Relaxed structures from a DFT study of Bi on Mo's site in free-standing monolayer 2H-MoS2

They can include metastable forms and reference structures, such as a clean host or a free molecule. Learned potentials proposed many of the starting structures, and made any amorphous part.

A slab (BiMo35S72, charge +2, net moment 1 μB), relaxed in r2SCAN+rVV10:
108
Lattice="19.0338 0 0 -9.5169 16.4837 0 0 0 19" pbc="T T F"
S 6.358 1.839 7.942
S 9.514 1.836 7.937
S 12.666 1.836 7.939
S 0.008 2.119 7.909
S 4.772 4.584 7.942
S 7.934 4.581 7.939
S 11.094 4.581 7.939
S 14.256 4.583 7.941
S -1.617 4.688 7.925
S 1.614 4.7 7.922
S 6.349 7.321 7.938
S 9.515 7.318 7.939
S 12.678 7.32 7.936
S -3.187 7.351 7.934
S -0.004 7.367 7.936
S 3.18 7.353 7.935
S -4.744 10.049 7.935
S 4.735 10.048 7.935
S -1.585 10.073 7.934
S 1.575 10.075 7.934
S 7.925 10.052 7.94
S 11.099 10.055 7.941
S -6.267 12.741 7.927
S 6.259 12.737 7.927
S -3.138 12.795 7.936
S -0.004 12.808 7.934
S 3.129 12.795 7.935
S -7.671 15.434 7.907
S 7.673 15.427 7.91
S -4.636 15.529 7.922
S 4.636 15.533 7.926
S -1.558 15.559 7.935
S 1.551 15.559 7.935
S 3.161 1.826 7.969
S 15.86 1.836 7.964
S 9.519 12.813 7.963
Mo 9.513 0.002 9.499
Mo 14.254 2.749 9.498
Mo 4.767 2.75 9.499
Mo 7.937 2.751 9.499
Mo 11.092 2.752 9.498
Mo -1.627 2.907 9.499
Mo 1.612 2.926 9.5
Mo 3.194 5.54 9.499
Mo 6.351 5.498 9.499
Mo 9.514 5.493 9.498
Mo 12.678 5.498 9.498
Mo 15.835 5.537 9.498
Mo -0.002 5.556 9.499
Mo 4.76 8.237 9.499
Mo 7.93 8.23 9.499
Mo 11.1 8.23 9.499
Mo 14.266 8.236 9.498
Mo -1.595 8.259 9.499
Mo 1.587 8.261 9.499
Mo -6.321 10.945 9.499
Mo 6.313 10.942 9.499
Mo -3.161 10.972 9.499
Mo -0.005 10.985 9.499
Mo 3.152 10.973 9.499
Mo 9.51 10.968 9.499
Mo -7.819 13.623 9.5
Mo 7.809 13.626 9.5
Mo -4.703 13.703 9.5
Mo -1.568 13.726 9.499
Mo 1.562 13.725 9.499
Mo 4.695 13.7 9.499
Mo -6.175 16.415 9.5
Mo 6.181 16.426 9.499
Mo -3.12 16.479 9.499
Mo 3.112 16.479 9.499
Bi 9.509 16.47 9.5
S 3.162 1.827 11.03
S 15.859 1.836 11.033
S 9.519 12.812 11.037
S 6.358 1.84 11.056
S 9.515 1.837 11.06
S 12.666 1.837 11.058
S 0.007 2.119 11.09
S 4.773 4.584 11.056
S 7.934 4.581 11.058
S 11.095 4.582 11.058
S 14.256 4.583 11.055
S -1.618 4.689 11.073
S 1.613 4.701 11.077
S 6.349 7.321 11.06
S 9.515 7.317 11.058
S 12.678 7.32 11.06
S -3.187 7.351 11.062
S -0.004 7.367 11.061
S 3.18 7.354 11.063
S -4.744 10.049 11.063
S 4.736 10.048 11.063
S -1.585 10.073 11.064
S 1.575 10.075 11.064
S 7.925 10.052 11.058
S 11.099 10.054 11.057
S -6.267 12.741 11.072
S 6.259 12.736 11.071
S -3.138 12.795 11.062
S -0.004 12.808 11.064
S 3.129 12.795 11.063
S -7.671 15.434 11.093
S 7.672 15.426 11.09
S -4.635 15.529 11.077
S 4.636 15.533 11.073
S -1.558 15.559 11.063
S 1.551 15.559 11.063

A slab (BiMo35S72, charge +2, net moment 3 μB), relaxed in r2SCAN+rVV10:
108
Lattice="19.0338 0 0 -9.5169 16.4837 0 0 0 19" pbc="T T F"
S 6.36 1.838 7.94
S 9.518 1.835 7.937
S 12.675 1.838 7.94
S -0.001 2.097 7.904
S 4.775 4.584 7.939
S 7.937 4.579 7.94
S 11.098 4.579 7.941
S 14.26 4.583 7.94
S -1.611 4.677 7.924
S 1.612 4.676 7.924
S -3.182 7.345 7.937
S 3.183 7.345 7.937
S 6.351 7.319 7.937
S 9.517 7.316 7.94
S 12.684 7.319 7.937
S 0.001 7.36 7.939
S -4.744 10.05 7.937
S -1.581 10.073 7.936
S 1.582 10.073 7.936
S 4.745 10.05 7.938
S 7.932 10.052 7.94
S 11.103 10.052 7.94
S -6.269 12.744 7.924
S 6.271 12.745 7.925
S -3.139 12.798 7.94
S 0.001 12.811 7.936
S 3.14 12.798 7.94
S -7.695 15.429 7.903
S 7.697 15.43 7.904
S -4.657 15.536 7.924
S 4.658 15.536 7.925
S -1.561 15.562 7.937
S 1.562 15.562 7.938
S 3.177 1.83 7.963
S 15.858 1.83 7.965
S 9.518 12.812 7.964
Mo 9.517 0.004 9.5
Mo 7.94 2.747 9.499
Mo 11.095 2.747 9.5
Mo 4.78 2.756 9.499
Mo 14.255 2.756 9.5
Mo -1.626 2.895 9.501
Mo 1.628 2.894 9.5
Mo -3.192 5.527 9.5
Mo 0.001 5.544 9.5
Mo 3.192 5.527 9.499
Mo 6.353 5.497 9.499
Mo 9.517 5.491 9.499
Mo 12.682 5.497 9.5
Mo 4.765 8.235 9.499
Mo 7.93 8.229 9.5
Mo 11.105 8.229 9.5
Mo 14.27 8.235 9.5
Mo -1.589 8.256 9.499
Mo 1.59 8.256 9.499
Mo -6.322 10.951 9.5
Mo -3.159 10.973 9.5
Mo 0.001 10.986 9.499
Mo 3.16 10.974 9.5
Mo 6.324 10.951 9.5
Mo 9.517 10.962 9.5
Mo -7.821 13.622 9.501
Mo 7.822 13.622 9.501
Mo -4.712 13.706 9.5
Mo -1.569 13.727 9.5
Mo 1.57 13.727 9.5
Mo 4.713 13.706 9.501
Mo -6.193 16.441 9.5
Mo 6.194 16.44 9.501
Bi -9.515 16.479 9.498
Mo -3.131 16.479 9.5
Mo 3.132 16.479 9.501
S 3.178 1.831 11.037
S 15.858 1.83 11.037
S 9.518 12.812 11.038
S 6.361 1.838 11.059
S 9.517 1.835 11.062
S 12.674 1.838 11.06
S 0 2.096 11.096
S 4.775 4.584 11.059
S 7.937 4.579 11.058
S 11.097 4.579 11.059
S 14.259 4.584 11.06
S -1.611 4.678 11.076
S 1.612 4.676 11.076
S -3.182 7.345 11.062
S 3.183 7.344 11.062
S 6.351 7.319 11.062
S 9.517 7.316 11.059
S 12.684 7.319 11.062
S 0.001 7.36 11.059
S -4.744 10.05 11.062
S 4.745 10.05 11.062
S -1.581 10.073 11.063
S 1.582 10.073 11.063
S 7.932 10.051 11.06
S 11.103 10.051 11.06
S -6.269 12.744 11.076
S 6.27 12.745 11.077
S -3.139 12.798 11.06
S 0 12.811 11.063
S 3.14 12.798 11.06
S -7.696 15.43 11.097
S 7.698 15.431 11.097
S -4.657 15.536 11.076
S 4.658 15.536 11.077
S -1.561 15.562 11.062
S 1.562 15.562 11.062

A slab (BiMo35S72, net moment 1 μB), relaxed in r2SCAN+rVV10:
108
Lattice="19.0338 0 0 -9.5169 16.4837 0 0 0 19" pbc="T T F"
S 6.355 1.833 7.945
S 9.516 1.833 7.943
S 12.677 1.832 7.945
S 0 2.121 7.908
S 4.766 4.581 7.946
S 7.933 4.578 7.943
S 11.099 4.578 7.943
S 14.266 4.581 7.946
S -1.613 4.694 7.928
S 1.611 4.695 7.928
S 6.347 7.32 7.943
S 9.516 7.317 7.942
S 12.685 7.32 7.943
S -3.182 7.355 7.937
S -0.001 7.372 7.937
S 3.18 7.356 7.936
S -4.74 10.053 7.936
S -1.58 10.077 7.936
S 1.579 10.077 7.936
S 4.738 10.053 7.936
S 7.925 10.054 7.946
S 11.107 10.054 7.946
S -6.279 12.748 7.936
S 6.277 12.748 7.936
S -3.137 12.795 7.937
S -0.001 12.809 7.936
S 3.136 12.795 7.937
S -7.675 15.438 7.904
S 7.673 15.437 7.904
S -4.64 15.528 7.929
S 4.639 15.528 7.93
S -1.556 15.555 7.936
S 1.555 15.555 7.936
S 3.159 1.825 7.975
S 15.872 1.825 7.975
S 9.516 12.798 7.96
Mo 4.765 2.747 9.5
Mo 7.935 2.748 9.5
Mo 11.097 2.748 9.5
Mo 14.267 2.747 9.5
Mo -1.612 2.911 9.5
Mo 1.609 2.913 9.5
Mo -3.193 5.545 9.5
Mo 3.192 5.545 9.5
Mo 6.349 5.493 9.5
Mo 9.516 5.491 9.5
Mo 12.683 5.493 9.5
Mo -0.001 5.567 9.5
Mo -4.76 8.242 9.5
Mo 4.758 8.242 9.5
Mo 7.931 8.229 9.5
Mo 11.101 8.229 9.5
Mo -1.59 8.264 9.5
Mo 1.588 8.263 9.5
Mo -6.312 10.946 9.5
Mo 6.31 10.946 9.5
Mo -3.157 10.974 9.5
Mo -0.001 10.987 9.5
Mo 3.156 10.974 9.5
Mo 9.516 10.967 9.5
Mo -7.851 13.63 9.5
Mo 7.849 13.63 9.5
Mo -4.7 13.7 9.5
Mo -1.567 13.723 9.5
Mo 1.566 13.723 9.5
Mo 4.698 13.7 9.5
Mo -6.192 16.412 9.5
Mo 6.19 16.413 9.5
Bi 9.515 16.438 9.499
Mo -3.115 16.472 9.5
Mo -0.001 16.48 9.5
Mo 3.113 16.472 9.5
S 3.159 1.825 11.025
S 15.872 1.826 11.026
S 9.516 12.798 11.04
S 6.355 1.833 11.055
S 9.516 1.833 11.057
S 12.677 1.833 11.056
S 0 2.121 11.091
S 4.766 4.581 11.054
S 7.933 4.578 11.057
S 11.099 4.578 11.057
S 14.266 4.581 11.054
S -1.613 4.694 11.072
S 1.611 4.695 11.072
S 6.347 7.32 11.057
S 9.516 7.317 11.058
S 12.685 7.32 11.057
S -3.182 7.355 11.064
S -0.001 7.372 11.063
S 3.18 7.355 11.063
S -4.74 10.053 11.065
S -1.58 10.077 11.064
S 1.579 10.077 11.064
S 4.738 10.053 11.065
S 7.925 10.054 11.055
S 11.107 10.054 11.055
S -6.279 12.748 11.064
S 6.277 12.748 11.065
S -3.137 12.795 11.063
S -0.001 12.809 11.064
S 3.136 12.795 11.063
S -7.676 15.438 11.095
S 7.674 15.437 11.096
S -4.64 15.528 11.071
S 4.639 15.528 11.071
S -1.556 15.555 11.064
S 1.555 15.555 11.064

A slab (BiMo35S72, net moment 3 μB), relaxed in r2SCAN+rVV10:
108
Lattice="19.0338 0 0 -9.5169 16.4837 0 0 0 19" pbc="T T F"
S 6.358 1.837 7.948
S 9.52 1.837 7.948
S 0.003 2.125 7.868
S 7.937 4.581 7.948
S 11.102 4.581 7.949
S -1.606 4.68 7.941
S 1.61 4.681 7.94
S 6.35 7.324 7.948
S 9.519 7.321 7.947
S 12.688 7.323 7.948
S -3.176 7.352 7.945
S 0.002 7.368 7.944
S 3.179 7.353 7.944
S -4.736 10.054 7.94
S -1.577 10.076 7.942
S 1.58 10.077 7.943
S 4.739 10.054 7.941
S 7.93 10.061 7.946
S 11.107 10.061 7.946
S 6.268 12.75 7.934
S -6.267 12.751 7.931
S -3.133 12.799 7.938
S 0.002 12.812 7.941
S 3.136 12.799 7.94
S -7.676 15.426 7.859
S 7.678 15.424 7.863
S -4.657 15.538 7.932
S 4.66 15.538 7.936
S -1.557 15.561 7.94
S 1.562 15.561 7.942
S 3.171 1.833 7.971
S 12.681 1.837 7.951
S 15.868 1.83 7.975
S 4.769 4.588 7.95
S 14.269 4.586 7.952
S 9.517 12.825 7.966
Bi 0.002 0 9.495
Mo 9.519 0.001 9.504
Mo 4.771 2.754 9.504
Mo 7.939 2.752 9.505
Mo 11.1 2.751 9.506
Mo 14.268 2.753 9.507
Mo -1.61 2.89 9.508
Mo 1.615 2.89 9.506
Mo -3.188 5.541 9.508
Mo 3.193 5.542 9.507
Mo 6.353 5.498 9.505
Mo 9.519 5.495 9.505
Mo 12.685 5.498 9.506
Mo 0.002 5.561 9.509
Mo -4.757 8.243 9.505
Mo 4.76 8.242 9.505
Mo 7.933 8.236 9.503
Mo 11.104 8.236 9.503
Mo -1.586 8.263 9.507
Mo 1.59 8.263 9.507
Mo 6.315 10.95 9.502
Mo -6.312 10.952 9.5
Mo -3.154 10.978 9.502
Mo 0.001 10.99 9.505
Mo 3.157 10.977 9.504
Mo 9.518 10.979 9.499
Mo -7.819 13.644 9.496
Mo 7.821 13.642 9.5
Mo -4.7 13.704 9.499
Mo -1.566 13.728 9.502
Mo 1.569 13.728 9.504
Mo 4.702 13.703 9.503
Mo -6.206 16.437 9.499
Mo 6.209 16.435 9.504
Mo -3.121 16.476 9.502
Mo 3.124 16.477 9.505
S 3.172 1.829 11.035
S 15.868 1.827 11.038
S 9.518 12.827 11.03
S 6.358 1.835 11.059
S 9.519 1.836 11.062
S 12.68 1.835 11.061
S 0.004 2.118 11.141
S 4.77 4.586 11.061
S 7.937 4.581 11.062
S 11.101 4.582 11.062
S 14.268 4.586 11.063
S -1.606 4.679 11.076
S 1.611 4.679 11.075
S 6.351 7.325 11.061
S 9.519 7.324 11.06
S 12.686 7.326 11.062
S -3.178 7.354 11.069
S 0.002 7.37 11.071
S 3.181 7.354 11.069
S -4.738 10.057 11.065
S -1.579 10.079 11.067
S 1.581 10.079 11.068
S 4.741 10.056 11.066
S 7.932 10.064 11.056
S 11.106 10.064 11.055
S -6.269 12.754 11.066
S -3.136 12.801 11.064
S 0.001 12.813 11.066
S 3.137 12.8 11.068
S 6.271 12.75 11.069
S -7.679 15.425 11.133
S 7.684 15.422 11.137
S -4.66 15.537 11.068
S 4.662 15.536 11.072
S -1.559 15.56 11.065
S 1.561 15.56 11.067

A slab (BiMo35S72, charge +1, net moment 2 μB), relaxed in r2SCAN+rVV10:
108
Lattice="19.0338 0 0 -9.5169 16.4837 0 0 0 19" pbc="T T F"
S 6.356 1.835 7.945
S 9.513 1.835 7.941
S 12.671 1.836 7.943
S -0.002 2.115 7.906
S 4.768 4.585 7.944
S 7.932 4.579 7.942
S 11.094 4.579 7.941
S 14.259 4.585 7.943
S -1.618 4.691 7.927
S 1.612 4.691 7.927
S 6.347 7.321 7.941
S 9.514 7.319 7.942
S 12.68 7.321 7.941
S -3.185 7.353 7.936
S -0.003 7.368 7.936
S 3.178 7.353 7.936
S -4.741 10.049 7.937
S 4.734 10.049 7.936
S -1.583 10.075 7.937
S 1.575 10.075 7.936
S 7.926 10.056 7.945
S 11.101 10.056 7.945
S -6.263 12.737 7.93
S 6.256 12.736 7.929
S -3.137 12.796 7.939
S -0.004 12.81 7.937
S 3.13 12.796 7.937
S -7.681 15.422 7.907
S 7.675 15.421 7.905
S -4.646 15.532 7.93
S 4.64 15.532 7.928
S -1.56 15.558 7.937
S 1.552 15.558 7.936
S 3.17 1.828 7.97
S 15.858 1.828 7.968
S 9.514 12.818 7.97
Mo 9.514 0 9.501
Mo 4.768 2.752 9.5
Mo 7.935 2.751 9.5
Mo 11.093 2.75 9.5
Mo 14.259 2.752 9.499
Mo -1.62 2.906 9.498
Mo 1.613 2.906 9.499
Mo -3.198 5.542 9.499
Mo 3.192 5.542 9.499
Mo 6.35 5.495 9.5
Mo 9.514 5.492 9.5
Mo 12.678 5.495 9.499
Mo -0.003 5.56 9.499
Mo 4.757 8.238 9.5
Mo 7.929 8.231 9.5
Mo 11.099 8.231 9.501
Mo 14.27 8.238 9.5
Mo -1.593 8.261 9.5
Mo 1.586 8.261 9.5
Mo -6.316 10.943 9.502
Mo 6.31 10.942 9.501
Mo -3.159 10.973 9.502
Mo -0.003 10.986 9.501
Mo 3.152 10.973 9.5
Mo 9.513 10.972 9.501
Mo -7.81 13.627 9.502
Mo 7.803 13.627 9.501
Mo -4.702 13.7 9.503
Mo -1.569 13.726 9.502
Mo 1.563 13.726 9.501
Mo 4.696 13.7 9.5
Mo -6.191 16.426 9.502
Mo 6.185 16.427 9.499
Mo -3.12 16.476 9.502
Mo 3.114 16.476 9.5
Bi 9.513 16.478 9.498
S 3.169 1.829 11.031
S 15.858 1.829 11.03
S 9.513 12.818 11.033
S 6.356 1.836 11.057
S 9.514 1.836 11.059
S 12.672 1.836 11.056
S -0.003 2.115 11.09
S 4.768 4.585 11.056
S 7.933 4.58 11.058
S 11.095 4.579 11.058
S 14.259 4.585 11.055
S -1.618 4.69 11.071
S 1.611 4.691 11.071
S 6.347 7.32 11.059
S 9.514 7.318 11.058
S 12.68 7.32 11.059
S -3.184 7.352 11.063
S -0.003 7.367 11.062
S 3.178 7.353 11.064
S -4.741 10.048 11.065
S 4.734 10.049 11.064
S -1.582 10.074 11.065
S 1.576 10.074 11.064
S 7.926 10.055 11.057
S 11.101 10.055 11.058
S -6.263 12.737 11.074
S 6.256 12.737 11.072
S -3.137 12.795 11.065
S -0.003 12.809 11.065
S 3.13 12.796 11.064
S -7.683 15.423 11.095
S 7.675 15.422 11.094
S -4.647 15.533 11.074
S 4.64 15.533 11.072
S -1.559 15.559 11.065
S 1.553 15.559 11.064

A slab (BiMo35S72, charge +1), relaxed in r2SCAN+rVV10:
108
Lattice="19.0338 0 0 -9.5169 16.4837 0 0 0 19" pbc="T T F"
S 6.35 1.837 7.946
S 9.513 1.835 7.942
S 12.666 1.833 7.942
S 0.028 2.13 7.904
S 4.766 4.58 7.946
S 7.931 4.579 7.943
S 11.095 4.58 7.942
S 14.258 4.581 7.946
S -1.613 4.675 7.934
S 1.613 4.717 7.921
S -3.185 7.348 7.937
S 6.346 7.321 7.943
S 9.514 7.318 7.942
S 12.679 7.32 7.941
S -0.006 7.371 7.938
S 3.179 7.359 7.937
S -4.745 10.051 7.937
S -1.585 10.074 7.937
S 1.575 10.077 7.937
S 4.734 10.052 7.936
S 7.92 10.052 7.942
S 11.098 10.056 7.946
S -6.278 12.75 7.935
S 6.265 12.739 7.935
S -3.136 12.792 7.938
S -0.002 12.808 7.936
S 3.133 12.797 7.936
S -7.659 15.444 7.903
S 7.683 15.426 7.914
S -4.625 15.522 7.922
S 4.645 15.538 7.934
S -1.554 15.557 7.937
S 1.555 15.557 7.936
S 3.143 1.816 7.982
S 15.855 1.842 7.962
S 9.522 12.805 7.961
Mo 9.516 -0.001 9.501
Mo 4.758 2.746 9.501
Mo 7.933 2.75 9.501
Mo 14.254 2.745 9.501
Mo 11.093 2.752 9.501
Mo -1.637 2.881 9.5
Mo 1.594 2.948 9.501
Mo -3.195 5.536 9.501
Mo 3.193 5.548 9.501
Mo 6.348 5.495 9.501
Mo 9.513 5.492 9.501
Mo 12.678 5.496 9.501
Mo 0 5.564 9.501
Mo 4.758 8.242 9.501
Mo 7.93 8.23 9.501
Mo 11.099 8.23 9.501
Mo 14.268 8.237 9.501
Mo -1.595 8.26 9.501
Mo 1.586 8.264 9.501
Mo -6.319 10.948 9.501
Mo 6.309 10.94 9.501
Mo -3.161 10.972 9.501
Mo -0.005 10.986 9.501
Mo 3.152 10.976 9.501
Mo 9.505 10.969 9.501
Mo -7.846 13.626 9.5
Mo 7.827 13.638 9.5
Mo -4.698 13.701 9.501
Mo -1.567 13.724 9.501
Mo 1.565 13.725 9.501
Mo 4.695 13.7 9.501
Mo -6.168 16.389 9.5
Mo 6.205 16.436 9.5
Mo -3.116 16.475 9.501
Mo 3.112 16.478 9.501
Bi 9.499 16.467 9.5
S 3.143 1.815 11.019
S 15.855 1.842 11.039
S 9.522 12.805 11.04
S 6.35 1.837 11.056
S 9.513 1.835 11.059
S 12.666 1.833 11.06
S 0.028 2.129 11.096
S 4.766 4.58 11.056
S 7.931 4.579 11.059
S 11.095 4.58 11.059
S 14.259 4.581 11.055
S -1.613 4.674 11.068
S 1.613 4.717 11.08
S -3.185 7.348 11.065
S 6.346 7.321 11.059
S 9.514 7.318 11.059
S 12.679 7.32 11.061
S -0.006 7.371 11.064
S 3.179 7.359 11.065
S -4.745 10.051 11.065
S -1.585 10.074 11.065
S 1.575 10.077 11.065
S 4.734 10.052 11.066
S 7.921 10.052 11.059
S 11.098 10.056 11.055
S -6.278 12.75 11.066
S 6.265 12.739 11.066
S -3.137 12.792 11.064
S -0.002 12.808 11.065
S 3.133 12.797 11.066
S -7.659 15.444 11.097
S 7.683 15.427 11.086
S -4.625 15.522 11.08
S 4.645 15.538 11.067
S -1.554 15.557 11.065
S 1.555 15.557 11.065

A slab (BiMo35S72, charge +1, net moment 2 μB), relaxed in HSE06:
108
Lattice="18.902 0 0 -9.451 16.3696 0 0 0 19" pbc="T T F"
S 9.451 1.824 7.949
S -0.002 2.111 7.918
S 7.881 4.549 7.949
S 11.021 4.549 7.949
S -1.604 4.663 7.935
S 1.603 4.662 7.935
S -3.159 7.305 7.944
S 0 7.319 7.945
S 3.159 7.304 7.944
S 6.306 7.271 7.949
S 9.451 7.269 7.95
S 12.596 7.272 7.949
S -4.704 9.981 7.944
S -1.568 10.007 7.943
S 1.568 10.007 7.944
S 4.704 9.98 7.944
S -6.215 12.648 7.935
S 6.214 12.648 7.935
S -3.112 12.708 7.944
S 0 12.722 7.943
S 3.111 12.708 7.945
S -7.62 15.312 7.916
S 7.62 15.314 7.917
S -4.611 15.425 7.935
S 4.609 15.425 7.935
S -1.546 15.451 7.943
S 1.544 15.452 7.943
S 3.153 1.819 7.978
S 6.316 1.824 7.952
S 12.585 1.825 7.952
S 15.749 1.819 7.979
S 4.739 4.556 7.952
S 14.163 4.556 7.952
S 7.874 9.986 7.952
S 11.028 9.986 7.952
S 9.451 12.728 7.978
Mo 9.45 0.001 9.499
Mo 4.74 2.736 9.5
Mo 7.883 2.733 9.5
Mo 11.018 2.733 9.499
Mo 14.161 2.736 9.5
Mo -1.607 2.894 9.5
Mo 1.606 2.892 9.5
Mo -3.173 5.507 9.5
Mo 0 5.524 9.5
Mo 3.172 5.506 9.5
Mo 6.309 5.459 9.5
Mo 9.451 5.456 9.5
Mo 12.592 5.459 9.5
Mo -1.579 8.206 9.5
Mo 1.578 8.205 9.5
Mo 4.727 8.183 9.5
Mo 7.877 8.175 9.5
Mo 11.025 8.175 9.5
Mo 14.175 8.183 9.5
Mo -6.268 10.868 9.5
Mo -3.133 10.898 9.499
Mo 0 10.912 9.5
Mo 3.133 10.898 9.5
Mo 6.267 10.867 9.5
Mo 9.451 10.895 9.5
Mo -7.749 13.53 9.5
Mo 7.748 13.531 9.5
Mo -4.666 13.606 9.5
Mo -1.555 13.632 9.499
Mo 1.554 13.632 9.5
Mo 4.665 13.606 9.5
Mo -6.141 16.313 9.5
Mo 6.14 16.312 9.5
Bi -9.45 16.367 9.5
Mo -3.095 16.362 9.5
Mo 3.094 16.362 9.5
S 3.154 1.819 11.022
S 6.316 1.824 11.048
S 12.585 1.825 11.048
S 15.748 1.819 11.021
S 7.881 4.549 11.05
S 11.021 4.549 11.05
S 4.739 4.556 11.048
S 14.162 4.556 11.048
S 9.451 7.268 11.05
S 7.873 9.986 11.048
S 11.028 9.986 11.048
S 9.451 12.728 11.022
S 9.451 1.824 11.05
S -0.002 2.11 11.083
S -1.604 4.664 11.065
S 1.603 4.662 11.065
S -3.159 7.305 11.056
S 0 7.319 11.055
S 3.159 7.304 11.056
S 6.306 7.271 11.05
S 12.596 7.271 11.05
S -4.704 9.98 11.056
S -1.568 10.007 11.056
S 1.568 10.007 11.056
S 4.704 9.98 11.056
S -6.214 12.648 11.065
S 6.214 12.648 11.065
S -3.112 12.708 11.055
S 0 12.722 11.056
S 3.111 12.708 11.055
S -7.621 15.313 11.084
S 7.62 15.314 11.083
S -4.61 15.425 11.065
S 4.608 15.425 11.065
S -1.545 15.451 11.055
S 1.544 15.452 11.056

A slab (BiMo35S72, charge +1), relaxed in HSE06:
108
Lattice="18.902 0 0 -9.451 16.3696 0 0 0 19" pbc="T T F"
S 12.579 1.822 7.95
S 0.028 2.131 7.914
S -1.6 4.649 7.941
S 11.02 4.551 7.95
S 1.605 4.691 7.928
S -3.16 7.301 7.945
S -0.003 7.325 7.945
S 3.16 7.311 7.945
S 9.451 7.268 7.95
S 12.595 7.271 7.949
S -4.708 9.983 7.945
S -1.57 10.007 7.945
S 1.568 10.011 7.944
S 4.704 9.985 7.943
S -6.23 12.661 7.943
S -3.111 12.705 7.945
S 0.002 12.722 7.944
S 3.116 12.711 7.944
S 6.226 12.651 7.943
S -7.59 15.332 7.912
S 7.624 15.32 7.925
S -4.586 15.413 7.929
S 4.613 15.433 7.942
S -1.539 15.45 7.945
S 1.547 15.45 7.944
S 3.122 1.804 7.993
S 6.309 1.825 7.954
S 9.449 1.824 7.951
S 15.746 1.836 7.971
S 7.879 4.549 7.951
S 4.736 4.55 7.954
S 14.162 4.553 7.955
S 6.305 7.271 7.951
S 7.867 9.982 7.95
S 11.026 9.986 7.954
S 9.46 12.711 7.968
Mo 9.453 0 9.501
Mo 4.729 2.73 9.501
Mo 7.88 2.732 9.501
Mo 11.018 2.735 9.5
Mo 14.155 2.729 9.501
Mo -1.625 2.871 9.501
Mo 1.583 2.937 9.501
Mo -3.169 5.503 9.501
Mo 0.003 5.531 9.501
Mo 3.173 5.512 9.501
Mo 6.306 5.458 9.501
Mo 9.45 5.456 9.5
Mo 12.592 5.461 9.5
Mo -1.581 8.206 9.501
Mo 1.578 8.21 9.501
Mo 4.727 8.188 9.501
Mo 7.878 8.173 9.5
Mo 11.025 8.174 9.5
Mo 14.173 8.183 9.5
Mo -6.27 10.873 9.501
Mo -3.135 10.898 9.501
Mo -0.001 10.912 9.5
Mo 3.134 10.903 9.501
Mo 6.267 10.865 9.501
Mo 9.442 10.891 9.501
Mo -7.79 13.527 9.501
Mo 7.78 13.545 9.501
Mo -4.661 13.607 9.501
Mo -1.552 13.63 9.501
Mo 1.558 13.631 9.501
Mo 4.667 13.608 9.501
Mo -6.118 16.271 9.501
Mo 6.164 16.322 9.501
Bi 9.44 16.349 9.497
Mo -3.09 16.362 9.501
Mo 3.091 16.365 9.501
S 3.122 1.805 11.009
S 6.309 1.826 11.048
S 15.746 1.836 11.03
S 4.736 4.55 11.048
S 14.161 4.553 11.046
S 11.026 9.986 11.047
S 9.46 12.711 11.033
S 9.45 1.824 11.051
S 12.579 1.822 11.051
S 0.028 2.129 11.086
S 7.879 4.549 11.05
S -1.6 4.649 11.061
S 11.02 4.551 11.051
S 1.604 4.691 11.074
S -3.16 7.301 11.056
S -0.003 7.325 11.056
S 3.16 7.312 11.057
S 6.305 7.271 11.051
S 9.451 7.268 11.051
S 12.595 7.271 11.052
S -4.709 9.983 11.057
S -1.57 10.007 11.057
S 1.568 10.011 11.057
S 4.704 9.985 11.058
S 7.867 9.982 11.051
S -6.23 12.661 11.059
S -3.111 12.704 11.056
S 0.002 12.722 11.057
S 3.116 12.711 11.057
S 6.227 12.652 11.058
S -7.592 15.333 11.088
S 7.625 15.321 11.073
S -4.586 15.413 11.073
S 4.613 15.433 11.059
S -1.539 15.45 11.057
S 1.547 15.45 11.058
